Relaxed point defects in MgGeO3 (Cmcm)

Each is one defect in a periodic cell, named by the atoms that it adds and removes. Nearby atoms may have rearranged, and its site needn't be the most stable one. Unless it was free, the lattice is the bulk crystal's, which may come from another functional.

One interstitial C atom (CGe24Mg24O72, charge +4), loosely relaxed in r2SCAN:
121
Lattice="8.4284 0 -6.9308 8.4284 0 6.9308 0 -9.3411 -6.9308" pbc="T T T"
O 7.033 -8.103 -10.804
O 9.842 -8.143 -10.815
Ge 5.618 -9.322 -10.393
O 8.46 -5.884 -9.962
Mg 9.836 -7.171 -8.846
O 2.811 -8.584 -8.651
O 5.621 -8.583 -8.658
O 8.432 -8.583 -8.668
O 11.24 -8.584 -8.674
O 14.048 -8.583 -8.668
Mg 7.026 -7.132 -8.663
O 7.025 -3.897 -8.665
Mg 4.217 -7.171 -8.481
O 5.592 -5.883 -7.366
O 11.24 -5.825 -7.413
O 8.411 -5.946 -7.344
Ge 9.722 -4.706 -7.202
Ge 8.432 -9.321 -6.933
Ge 11.24 -9.284 -6.926
Ge 14.047 -9.321 -6.932
Ge 4.21 -4.661 -6.87
Ge 6.99 -4.671 -6.921
Ge 8.421 -0.023 -6.933
O 1.413 -8.143 -6.511
O 4.211 -8.143 -6.512
O 7.018 -8.103 -6.522
O 9.836 -8.053 -6.508
O 12.644 -8.053 -6.508
O 15.462 -8.103 -6.522
O 8.468 -3.494 -6.533
O 5.625 -3.434 -6.491
O 11.238 -3.611 -6.299
Mg 11.241 -7.11 -5.192
Mg 2.813 -6.97 -5.199
Mg 5.623 -6.955 -5.199
Mg 8.373 -7.017 -5.199
Mg 14.11 -7.018 -5.199
O 1.405 -5.486 -5.199
O 4.22 -5.486 -5.199
O 7.06 -5.476 -5.199
O 15.421 -5.477 -5.199
O 10.099 -5.256 -5.198
O 12.381 -5.255 -5.201
C 11.24 -4.463 -5.199
Mg 6.952 -2.208 -5.199
Mg 9.724 -2.178 -5.199
O 8.382 -0.775 -5.197
O 11.24 -0.847 -5.198
O 11.242 -3.61 -4.101
O 4.211 -8.142 -3.885
O 7.017 -8.103 -3.873
O 9.837 -8.055 -3.885
O 12.644 -8.053 -3.885
O 8.469 -3.494 -3.865
O 14.013 -3.496 -3.866
O 2.812 -3.423 -3.927
O 5.626 -3.435 -3.907
Ge 8.431 -9.322 -3.463
Ge 11.241 -9.286 -3.467
Ge 1.413 -4.661 -3.527
Ge 4.21 -4.661 -3.527
Ge 6.991 -4.672 -3.477
Ge 15.493 -4.671 -3.477
Ge 11.241 -0.061 -3.471
Ge 8.421 -0.023 -3.462
Ge 9.721 -4.707 -3.195
Ge 12.758 -4.705 -3.195
O 2.812 -5.878 -3.058
O 8.411 -5.948 -3.053
O 14.07 -5.945 -3.055
O 9.834 -1.279 -3.054
O 12.646 -1.281 -3.055
O 4.209 -1.203 -3.072
O 7.011 -1.243 -3.052
O 5.593 -5.883 -3.031
O 11.241 -5.825 -2.986
Mg 2.813 -2.313 -1.999
Mg 4.216 -7.172 -1.92
O 1.443 -3.797 -1.804
O 4.181 -3.798 -1.804
Mg 5.643 -2.379 -1.776
Mg 16.836 -2.378 -1.777
O 8.431 -8.583 -1.728
Mg 7.026 -7.132 -1.733
O 7.026 -3.897 -1.734
O 9.872 -3.796 -1.663
O 12.609 -3.797 -1.662
Mg 8.408 -2.378 -1.691
Mg 14.072 -2.378 -1.687
Mg 9.834 -7.173 -1.546
Mg 11.241 -2.311 -1.465
O 5.642 -5.947 -0.414
O 8.461 -5.883 -0.435
O 11.241 -5.879 -0.409
O 1.405 -1.28 -0.41
O 4.218 -1.28 -0.409
O 7.04 -1.244 -0.412
O 9.843 -1.201 -0.391
O 12.637 -1.201 -0.39
O 15.439 -1.244 -0.411
Ge 4.33 -4.708 -0.272
Ge 7.063 -4.671 0.009
Ge 2.812 -0.061 0.007
Ge 5.63 -0.023 -0.003
Ge 9.844 -4.661 0.06
O 5.584 -3.496 0.397
O 8.428 -3.435 0.439
O 11.241 -3.422 0.461
Mg 8.43 -6.955 1.735
Mg 4.329 -2.178 1.736
Mg 7.101 -2.209 1.73
Mg 9.855 -2.177 1.732
Mg 12.626 -2.177 1.733
O 5.671 -0.776 1.733
O 8.45 -0.733 1.733
O 11.24 -0.711 1.734
O 14.031 -0.732 1.734
O 8.428 -3.433 3.023
Ge 5.629 -0.023 3.469
O 7.04 -1.244 3.878
O 9.843 -1.202 3.858

One interstitial C atom (CGe24Mg24O72), loosely relaxed in r2SCAN:
121
Lattice="8.4284 0 -6.9308 8.4284 0 6.9308 0 -9.3411 -6.9308" pbc="T T T"
Mg 8.381 -6.788 -11.779
O 7.051 -8.127 -10.85
O 9.834 -8.151 -10.737
Ge 5.617 -9.331 -10.427
O 8.429 -5.891 -9.938
O 5.628 -8.572 -8.698
O 8.414 -8.582 -8.677
O 11.251 -8.583 -8.677
Mg 8.442 -2.45 -8.716
Mg 7.017 -7.107 -8.621
Mg 9.832 -7.135 -8.631
Mg 12.648 -7.108 -8.633
O 7.019 -3.892 -8.628
O 9.835 -3.911 -8.639
Mg 4.209 -7.119 -8.524
O 5.621 -5.91 -7.311
O 8.424 -5.921 -7.332
O 11.244 -5.921 -7.333
Ge 4.209 -4.658 -6.907
Ge 7.022 -4.67 -6.897
Ge 9.834 -4.698 -6.913
Ge 12.649 -4.671 -6.897
C 1.405 -8.454 -6.594
O 4.296 -8.163 -6.563
O 15.371 -8.163 -6.565
O 9.834 -8.122 -6.553
O 7.048 -8.122 -6.548
O 12.618 -8.122 -6.549
O 5.614 -3.453 -6.468
O 8.427 -3.479 -6.475
O 11.243 -3.481 -6.473
O 1.401 -7.402 -6.008
Mg 9.833 -2.264 -5.371
Mg 5.621 -6.939 -5.291
Mg 14.047 -6.94 -5.291
Mg 8.422 -6.925 -5.232
Mg 11.246 -6.927 -5.242
O 7.018 -5.477 -5.174
O 9.835 -5.472 -5.188
O 12.65 -5.478 -5.174
O 4.24 -5.435 -5.157
O 15.429 -5.436 -5.157
O 8.413 -0.862 -5.197
O 11.254 -0.864 -5.197
O 5.62 -0.812 -5.221
Mg 7.01 -2.295 -5.079
Mg 12.657 -2.297 -5.083
Mg 2.857 -6.787 -4.856
O 7.009 -8.123 -3.957
O 9.834 -8.107 -3.961
O 12.657 -8.121 -3.956
O 4.186 -8.126 -3.917
O 8.411 -3.462 -3.862
O 11.258 -3.464 -3.86
O 2.841 -3.41 -3.826
O 5.637 -3.447 -3.846
O 14.032 -3.447 -3.846
Ge 5.618 -9.332 -3.497
Ge 9.833 -4.648 -3.471
Ge 8.427 -0.053 -3.471
Ge 11.239 -0.055 -3.471
Ge 4.242 -4.659 -3.42
Ge 7.029 -4.716 -3.432
Ge 12.64 -4.718 -3.432
Ge 15.427 -4.659 -3.42
Ge 1.405 -4.608 -3.421
O 4.217 -1.232 -3.082
O 7.003 -1.248 -3.059
O 12.662 -1.25 -3.057
O 2.812 -5.891 -3.009
O 5.615 -5.912 -2.994
O 8.443 -5.919 -3.045
O 11.223 -5.918 -3.041
O 14.054 -5.912 -2.994
O 9.832 -1.264 -3.031
Mg 9.832 -7.12 -2.102
O 5.61 -8.573 -1.768
O 8.422 -8.566 -1.811
O 11.242 -8.565 -1.81
Mg 2.798 -2.448 -1.793
Mg 5.625 -2.431 -1.769
Mg 14.044 -2.431 -1.777
O 4.219 -3.892 -1.698
O 7.017 -3.894 -1.714
O 9.834 -3.894 -1.724
O 12.653 -3.896 -1.714
Mg 8.433 -2.452 -1.724
Mg 11.238 -2.454 -1.725
Mg 7.027 -7.119 -1.593
O 1.406 -1.432 -0.511
O 4.275 -1.3 -0.484
O 15.391 -1.3 -0.486
O 5.619 -5.91 -0.381
O 8.405 -5.863 -0.424
O 11.264 -5.865 -0.421
O 7.042 -1.256 -0.449
O 9.833 -1.251 -0.438
O 12.625 -1.257 -0.448
Ge 2.92 -0.139 -0.075
Ge 16.745 -0.138 -0.076
Ge 7.031 -4.658 0.024
Ge 9.835 -4.689 0.008
Ge 5.668 -0.032 -0.023
Ge 8.438 -0.019 -0.029
Ge 11.229 -0.021 -0.03
Ge 13.997 -0.031 -0.023
O 8.431 -3.427 0.44
O 11.238 -3.427 0.439
O 5.626 -3.452 0.463
Mg 7.029 -2.261 1.74
Mg 9.833 -2.259 1.677
Mg 12.639 -2.259 1.736
O 5.62 -0.813 1.71
O 8.428 -0.798 1.693
O 11.238 -0.798 1.693
O 9.834 -5.301 1.813
O 8.398 -3.409 3.106
Ge 8.418 -0.012 3.406
Ge 11.251 -0.011 3.406
O 7.021 -1.231 3.847
O 9.834 -1.225 3.819

One interstitial C atom (CGe24Mg24O72, charge -2), loosely relaxed in r2SCAN:
121
Lattice="8.4284 0 -6.9308 8.4284 0 6.9308 0 -9.3411 -6.9308" pbc="T T T"
Mg 8.406 -6.94 -11.928
O 7.065 -8.137 -10.834
O 9.834 -8.181 -10.687
Ge 5.624 -9.305 -10.438
O 8.46 -5.927 -9.963
O 5.61 -8.555 -8.703
O 8.406 -8.592 -8.658
O 11.262 -8.593 -8.659
Mg 9.834 -7.155 -8.711
Mg 7 -7.104 -8.597
Mg 12.67 -7.104 -8.6
O 7.059 -3.87 -8.625
O 9.833 -3.906 -8.63
Mg 8.46 -2.4 -8.585
Mg 4.164 -7.105 -8.456
O 5.721 -5.866 -7.271
O 8.444 -5.926 -7.331
O 11.221 -5.925 -7.332
Ge 0.025 -9.334 -6.905
Ge 2.788 -9.332 -6.906
Ge 7.072 -4.664 -6.886
Ge 9.832 -4.714 -6.915
Ge 12.594 -4.665 -6.887
Ge 4.307 -4.523 -6.826
O 7.05 -8.119 -6.551
O 9.835 -8.143 -6.564
O 12.618 -8.118 -6.552
O 4.334 -8.098 -6.541
O 15.335 -8.099 -6.541
O 8.462 -3.473 -6.455
O 11.204 -3.474 -6.452
C 1.405 -8.026 -6.435
O 5.736 -3.396 -6.433
Mg 8.412 -6.958 -5.251
Mg 11.255 -6.956 -5.253
Mg 5.631 -6.914 -5.328
Mg 14.036 -6.913 -5.331
Mg 9.835 -2.276 -5.29
O 9.833 -5.504 -5.175
O 8.428 -0.862 -5.156
O 11.242 -0.861 -5.156
O 7.051 -5.469 -5.136
O 12.616 -5.469 -5.136
O 4.263 -5.446 -5.109
O 15.404 -5.447 -5.109
Mg 4.2 -2.256 -5.124
Mg 7.008 -2.269 -5.092
Mg 12.661 -2.269 -5.094
Mg 2.832 -6.937 -4.997
O 7.021 -8.151 -3.986
O 9.834 -8.189 -4.047
O 12.648 -8.149 -3.987
O 4.175 -8.135 -3.904
O 2.812 -3.471 -3.848
O 5.617 -3.455 -3.847
O 8.433 -3.488 -3.813
O 11.234 -3.489 -3.812
O 14.05 -3.456 -3.847
Ge 5.614 -9.306 -3.506
Ge 4.219 -4.687 -3.408
Ge 7.019 -4.712 -3.393
Ge 9.832 -4.695 -3.443
Ge 12.648 -4.714 -3.392
Ge 15.448 -4.688 -3.409
Ge 1.403 -4.642 -3.445
Ge 8.433 -0.085 -3.433
Ge 11.236 -0.084 -3.434
O 4.244 -1.274 -3.1
O 6.978 -1.245 -3.065
O 12.689 -1.246 -3.064
O 2.778 -5.925 -3.034
O 8.446 -5.946 -3.009
O 11.22 -5.945 -3.01
O 9.834 -1.303 -2.977
O 5.62 -5.908 -2.946
O 14.047 -5.908 -2.944
Mg 9.833 -7.319 -2.348
Mg 5.591 -2.392 -1.866
Mg 14.075 -2.394 -1.863
O 5.63 -8.554 -1.772
O 8.385 -8.635 -1.844
O 11.283 -8.632 -1.844
O 4.179 -3.869 -1.694
O 6.948 -3.836 -1.71
O 12.717 -3.838 -1.709
Mg 2.777 -2.398 -1.656
O 9.833 -4.043 -1.612
Mg 7.078 -7.106 -1.524
Mg 8.433 -2.533 -1.52
Mg 11.234 -2.534 -1.523
O 9.83 -7.063 -0.527
O 7.001 -1.218 -0.47
O 12.668 -1.22 -0.468
O 8.069 -5.764 -0.39
O 11.599 -5.768 -0.388
O 1.407 -1.361 -0.422
O 9.835 -1.273 -0.419
O 4.179 -1.216 -0.443
O 15.489 -1.216 -0.442
O 5.516 -5.866 -0.342
Ge 9.835 -5.237 -0.146
Ge 5.617 -0.031 -0.03
Ge 8.419 -0.023 -0.016
Ge 11.25 -0.023 -0.016
Ge 14.052 -0.031 -0.03
Ge 6.931 -4.521 0.104
O 5.502 -3.397 0.499
O 8.272 -3.309 0.482
O 11.392 -3.312 0.481
Mg 9.833 -2.387 1.479
O 9.833 -5.464 1.697
O 5.624 -0.804 1.706
O 8.443 -0.829 1.694
O 11.226 -0.829 1.694
O 14.046 -0.804 1.706
Mg 7.041 -2.258 1.811
O 8.425 -3.47 3.082
Ge 8.406 -0.08 3.41
Ge 11.263 -0.08 3.409
O 6.994 -1.273 3.832
O 9.834 -1.258 3.865

One interstitial C atom (CGe24Mg24O72, charge -1, atomic moments summing to 0.7 μB), loosely relaxed in r2SCAN:
121
Lattice="8.4284 0 -6.9308 8.4284 0 6.9308 0 -9.3411 -6.9308" pbc="T T T"
Mg 8.386 -6.786 -11.768
O 7.058 -8.128 -10.847
O 9.834 -8.17 -10.648
Ge 5.621 -9.328 -10.443
O 8.429 -5.885 -9.927
O 5.629 -8.572 -8.714
O 8.402 -8.597 -8.671
O 11.265 -8.597 -8.67
Mg 8.437 -2.417 -8.691
Mg 9.833 -7.16 -8.631
Mg 7.015 -7.116 -8.626
Mg 12.652 -7.115 -8.625
O 7.021 -3.88 -8.62
O 9.833 -3.892 -8.623
Mg 4.202 -7.126 -8.509
O 5.628 -5.903 -7.307
O 8.426 -5.918 -7.327
O 11.242 -5.917 -7.328
Ge 4.213 -4.651 -6.9
Ge 7.022 -4.671 -6.893
Ge 9.834 -4.699 -6.901
Ge 12.647 -4.67 -6.893
C 1.406 -8.26 -6.786
O 4.316 -8.138 -6.568
O 7.046 -8.129 -6.568
O 9.834 -8.133 -6.561
O 12.622 -8.129 -6.569
O 15.352 -8.139 -6.568
O 8.427 -3.481 -6.461
O 11.241 -3.481 -6.46
O 5.621 -3.448 -6.459
O 1.404 -7.38 -5.881
Mg 5.618 -6.948 -5.309
Mg 14.049 -6.948 -5.311
Mg 9.833 -2.253 -5.332
Mg 8.42 -6.938 -5.213
Mg 11.247 -6.939 -5.216
O 7.019 -5.484 -5.169
O 9.834 -5.484 -5.179
O 12.648 -5.483 -5.169
O 5.631 -0.815 -5.235
O 8.419 -0.849 -5.193
O 11.248 -0.85 -5.192
O 4.244 -5.432 -5.147
O 15.424 -5.432 -5.148
Mg 7.023 -2.284 -5.107
Mg 12.645 -2.285 -5.104
Mg 2.853 -6.785 -4.838
O 6.985 -8.13 -4.01
O 9.834 -8.119 -3.981
O 12.681 -8.127 -4.011
O 4.179 -8.125 -3.916
O 8.418 -3.478 -3.854
O 11.249 -3.482 -3.852
O 5.644 -3.455 -3.845
O 14.024 -3.456 -3.845
O 2.849 -3.403 -3.813
Ge 5.611 -9.329 -3.512
Ge 8.435 -0.061 -3.472
Ge 11.234 -0.061 -3.471
Ge 4.24 -4.656 -3.411
Ge 7.034 -4.723 -3.426
Ge 9.831 -4.68 -3.447
Ge 12.635 -4.725 -3.425
Ge 15.429 -4.655 -3.411
Ge 1.403 -4.59 -3.401
O 4.244 -1.255 -3.114
O 7.007 -1.252 -3.066
O 12.659 -1.255 -3.065
O 2.809 -5.883 -2.997
O 5.613 -5.909 -2.983
O 8.441 -5.941 -3.029
O 11.224 -5.939 -3.029
O 14.056 -5.91 -2.983
O 9.834 -1.295 -3.029
Mg 9.833 -7.225 -2.017
O 8.355 -8.608 -1.892
O 11.311 -8.607 -1.891
O 5.61 -8.572 -1.783
Mg 2.801 -2.418 -1.758
Mg 5.624 -2.417 -1.794
Mg 14.044 -2.417 -1.792
O 4.218 -3.881 -1.689
O 7.009 -3.89 -1.711
O 9.834 -3.909 -1.709
O 12.658 -3.891 -1.711
Mg 8.435 -2.461 -1.718
Mg 11.233 -2.462 -1.719
Mg 7.037 -7.126 -1.581
O 1.405 -1.417 -0.51
O 4.235 -1.275 -0.482
O 7.026 -1.263 -0.458
O 12.642 -1.264 -0.457
O 15.432 -1.275 -0.482
O 5.611 -5.902 -0.377
O 8.386 -5.854 -0.411
O 11.282 -5.854 -0.411
O 9.833 -1.259 -0.443
Ge 2.862 -0.079 -0.067
Ge 16.806 -0.078 -0.068
Ge 7.029 -4.651 0.029
Ge 9.834 -4.714 0.022
Ge 5.643 -0.037 -0.038
Ge 8.43 -0.027 -0.038
Ge 11.238 -0.029 -0.038
Ge 14.023 -0.036 -0.038
O 8.426 -3.42 0.44
O 11.242 -3.421 0.441
O 5.619 -3.448 0.472
Mg 7.016 -2.263 1.749
Mg 9.833 -2.275 1.665
O 5.609 -0.816 1.696
O 8.424 -0.813 1.677
O 11.244 -0.815 1.677
O 9.834 -5.25 1.832
Mg 12.652 -2.264 1.753
O 8.389 -3.4 3.117
Ge 8.405 -0.028 3.378
Ge 11.265 -0.028 3.379
O 6.994 -1.252 3.816
O 9.834 -1.238 3.794

One interstitial C atom (CGe24Mg24O72, charge +1, atomic moments summing to 0.8 μB), loosely relaxed in r2SCAN:
121
Lattice="8.4284 0 -6.9308 8.4284 0 6.9308 0 -9.3411 -6.9308" pbc="T T T"
Ge 8.44 -9.334 -13.818
O 7.014 -8.111 -10.772
O 9.831 -8.108 -10.774
Ge 8.421 -9.318 -10.375
Ge 11.241 -9.318 -10.375
O 8.412 -5.897 -9.983
Mg 6.999 -7.051 -8.755
O 2.803 -8.549 -8.611
O 5.612 -8.541 -8.629
O 8.421 -8.509 -8.616
O 11.238 -8.508 -8.615
O 14.048 -8.541 -8.629
Mg 4.203 -7.084 -8.645
Mg 9.83 -7.06 -8.579
Mg 8.416 -2.431 -8.617
O 5.603 -5.892 -7.381
O 8.419 -5.881 -7.371
O 11.238 -5.881 -7.372
Ge 7.014 -4.677 -6.953
Ge 2.793 -9.334 -6.887
Ge 5.563 -9.314 -6.895
Ge 14.096 -9.314 -6.895
Ge 9.828 -4.663 -6.946
Ge 8.296 -9.141 -6.827
Ge 11.365 -9.142 -6.827
O 1.402 -8.106 -6.46
O 4.186 -8.099 -6.463
O 15.475 -8.1 -6.462
O 5.61 -3.429 -6.542
O 8.42 -3.432 -6.527
O 11.237 -3.432 -6.526
O 6.936 -8.013 -6.429
O 9.83 -7.952 -6.415
O 12.724 -8.012 -6.431
Mg 9.83 -2.245 -5.265
Mg 2.806 -6.901 -5.195
O 1.401 -5.464 -5.192
O 4.213 -5.453 -5.202
O 15.445 -5.454 -5.202
O 7.009 -5.445 -5.22
O 9.829 -5.439 -5.214
O 12.649 -5.444 -5.219
Mg 7.011 -2.25 -5.223
O 5.624 -0.774 -5.156
O 8.423 -0.785 -5.162
O 11.238 -0.786 -5.162
Mg 5.607 -6.905 -5.143
Mg 8.428 -6.87 -5.1
Mg 11.229 -6.869 -5.102
Mg 14.05 -6.906 -5.14
O 8.423 -3.455 -3.919
O 11.235 -3.457 -3.919
O 2.79 -3.434 -3.873
O 5.617 -3.435 -3.918
O 14.042 -3.434 -3.918
O 4.217 -8.109 -3.842
O 7.023 -8.117 -3.844
O 9.831 -8.115 -3.818
O 12.637 -8.115 -3.845
Ge 1.399 -4.702 -3.452
Ge 6.991 -4.687 -3.496
Ge 9.828 -4.734 -3.501
Ge 12.668 -4.687 -3.496
Ge 4.206 -4.638 -3.486
Ge 15.454 -4.637 -3.486
Ge 8.42 -9.324 -3.396
Ge 11.243 -9.323 -3.396
Ge 5.608 -0.015 -3.425
O 2.817 -5.896 -3.052
O 5.598 -5.906 -3.072
O 8.395 -5.935 -3.093
O 11.262 -5.933 -3.094
O 14.061 -5.905 -3.073
O 4.202 -1.224 -2.996
O 7.038 -1.227 -2.993
O 9.831 -1.211 -3.029
O 12.622 -1.23 -2.993
Mg 8.378 -2.566 -2.089
Mg 11.279 -2.567 -2.089
Mg 4.233 -7.051 -1.819
O 9.829 -4.028 -1.804
O 7 -3.911 -1.76
O 12.656 -3.911 -1.761
O 8.429 -8.55 -1.681
Mg 7.029 -7.084 -1.717
Mg 9.83 -7.085 -1.662
O 1.4 -3.884 -1.737
O 4.216 -3.878 -1.746
O 15.441 -3.878 -1.747
Mg 2.813 -2.431 -1.685
Mg 5.615 -2.422 -1.638
Mg 14.042 -2.422 -1.639
O 9.828 -2.012 -0.775
O 5.626 -5.891 -0.45
O 8.428 -5.922 -0.428
O 11.23 -5.92 -0.43
O 1.402 -1.23 -0.378
O 4.195 -1.225 -0.38
O 15.465 -1.225 -0.38
O 6.985 -1.153 -0.348
O 12.675 -1.154 -0.347
C 9.83 -0.938 -0.313
Ge 4.214 -4.677 -0.022
Ge 7.026 -4.689 -0.009
Ge 9.828 -4.672 0.008
Ge 12.633 -4.689 -0.009
O 8.401 -3.49 0.442
O 11.256 -3.491 0.443
O 5.62 -3.429 0.389
Mg 7.027 -2.227 1.609
Mg 12.634 -2.228 1.611
Mg 8.424 -6.902 1.732
Mg 4.222 -2.25 1.712
O 5.609 -0.774 1.775
O 8.447 -0.767 1.768
O 11.214 -0.768 1.768
Mg 9.83 -2.248 2.121
O 8.439 -3.431 3.056
Ge 5.62 -0.015 3.506
O 7.029 -1.222 3.935
O 9.831 -1.23 3.942

One interstitial C atom (CGe24Mg24O72, charge +3, atomic moments summing to 0.8 μB), loosely relaxed in r2SCAN:
121
Lattice="8.4284 0 -6.9308 8.4284 0 6.9308 0 -9.3411 -6.9308" pbc="T T T"
O 7.007 -8.146 -10.861
O 9.85 -8.146 -10.86
O 8.428 -5.91 -10.025
Mg 6.927 -7.051 -9.106
Mg 9.93 -7.05 -9.106
O 8.428 -8.321 -8.779
O 7.032 -3.979 -8.652
O 9.823 -3.978 -8.652
O 2.801 -8.586 -8.647
O 5.663 -8.576 -8.634
O 11.193 -8.576 -8.634
O 14.055 -8.587 -8.647
Mg 4.206 -7.118 -8.56
Mg 12.65 -7.118 -8.561
Mg 8.428 -2.529 -8.573
O 5.57 -5.902 -7.37
O 11.286 -5.902 -7.371
O 8.428 -6.127 -7.341
Ge 8.429 -8.075 -7.049
Ge 5.583 -9.299 -6.878
Ge 11.274 -9.299 -6.878
Ge 6.985 -4.764 -6.916
Ge 9.871 -4.765 -6.917
Ge 8.428 -0.034 -6.9
O 1.397 -8.138 -6.5
O 4.159 -8.121 -6.502
O 12.698 -8.121 -6.502
O 15.459 -8.138 -6.5
O 8.428 -3.576 -6.546
O 5.631 -3.455 -6.516
O 11.225 -3.456 -6.516
O 6.804 -7.967 -6.358
O 10.054 -7.968 -6.358
Mg 2.811 -6.904 -5.276
Mg 14.045 -6.904 -5.277
Mg 7.005 -2.309 -5.274
Mg 9.852 -2.309 -5.274
O 7.037 -5.468 -5.158
O 9.82 -5.468 -5.159
O 4.211 -5.435 -5.196
O 12.645 -5.435 -5.196
O 8.429 -0.857 -5.198
O 5.621 -0.824 -5.197
O 11.236 -0.824 -5.197
Mg 5.594 -6.874 -5.055
Mg 11.262 -6.875 -5.055
Mg 8.428 -6.809 -4.625
O 4.232 -8.13 -3.871
O 12.625 -8.13 -3.871
O 2.801 -3.436 -3.859
O 5.612 -3.425 -3.877
O 8.428 -3.42 -3.883
O 11.244 -3.425 -3.878
O 14.055 -3.435 -3.859
O 7.076 -8.153 -3.832
O 9.78 -8.153 -3.832
Ge 1.403 -4.668 -3.483
Ge 4.213 -4.678 -3.464
Ge 12.644 -4.679 -3.464
Ge 15.453 -4.668 -3.483
Ge 5.597 -0.025 -3.478
Ge 8.428 -0.029 -3.531
Ge 11.259 -0.025 -3.478
Ge 7.01 -4.628 -3.425
Ge 9.846 -4.628 -3.425
O 2.822 -5.909 -3.088
O 14.035 -5.91 -3.088
O 5.629 -5.9 -3.044
O 11.227 -5.899 -3.044
O 4.201 -1.245 -3.041
O 7.029 -1.198 -2.972
O 9.828 -1.198 -2.972
O 12.655 -1.245 -3.041
O 8.428 -5.842 -2.942
Mg 8.428 -2.406 -1.861
Mg 5.554 -2.45 -1.847
Mg 11.301 -2.451 -1.847
O 8.428 -8.553 -1.655
O 4.208 -3.904 -1.737
O 12.647 -3.904 -1.737
O 7.015 -3.837 -1.716
O 9.84 -3.837 -1.716
Mg 2.782 -2.487 -1.695
Mg 14.074 -2.487 -1.695
Mg 7.011 -7.091 -1.598
Mg 9.845 -7.091 -1.598
O 5.641 -5.894 -0.411
O 8.428 -5.895 -0.39
O 11.215 -5.893 -0.411
O 1.401 -1.278 -0.417
O 15.455 -1.277 -0.416
O 4.275 -1.241 -0.413
O 12.582 -1.242 -0.413
O 7.282 -1.189 -0.322
O 9.575 -1.189 -0.321
Ge 4.228 -4.665 -0.001
Ge 12.628 -4.664 0
Ge 7.03 -4.634 0.009
Ge 9.825 -4.634 0.01
Ge 2.798 -0.033 0.009
Ge 14.058 -0.033 0.009
C 8.429 -0.818 0.298
O 5.623 -3.42 0.434
O 11.233 -3.42 0.434
O 8.428 -3.449 0.465
Mg 8.428 -6.878 1.621
O 8.429 -0.967 1.643
O 7.016 -5.439 1.731
O 9.841 -5.439 1.731
Mg 4.224 -2.258 1.702
Mg 12.633 -2.258 1.702
O 5.656 -0.796 1.735
O 11.202 -0.797 1.735
Mg 6.972 -2.343 1.898
Mg 9.885 -2.342 1.898
O 8.428 -3.435 3.079
Ge 5.622 -0.015 3.488
Ge 11.234 -0.015 3.488
Ge 8.428 -0.014 3.632
O 7.046 -1.255 3.879
O 9.811 -1.255 3.879
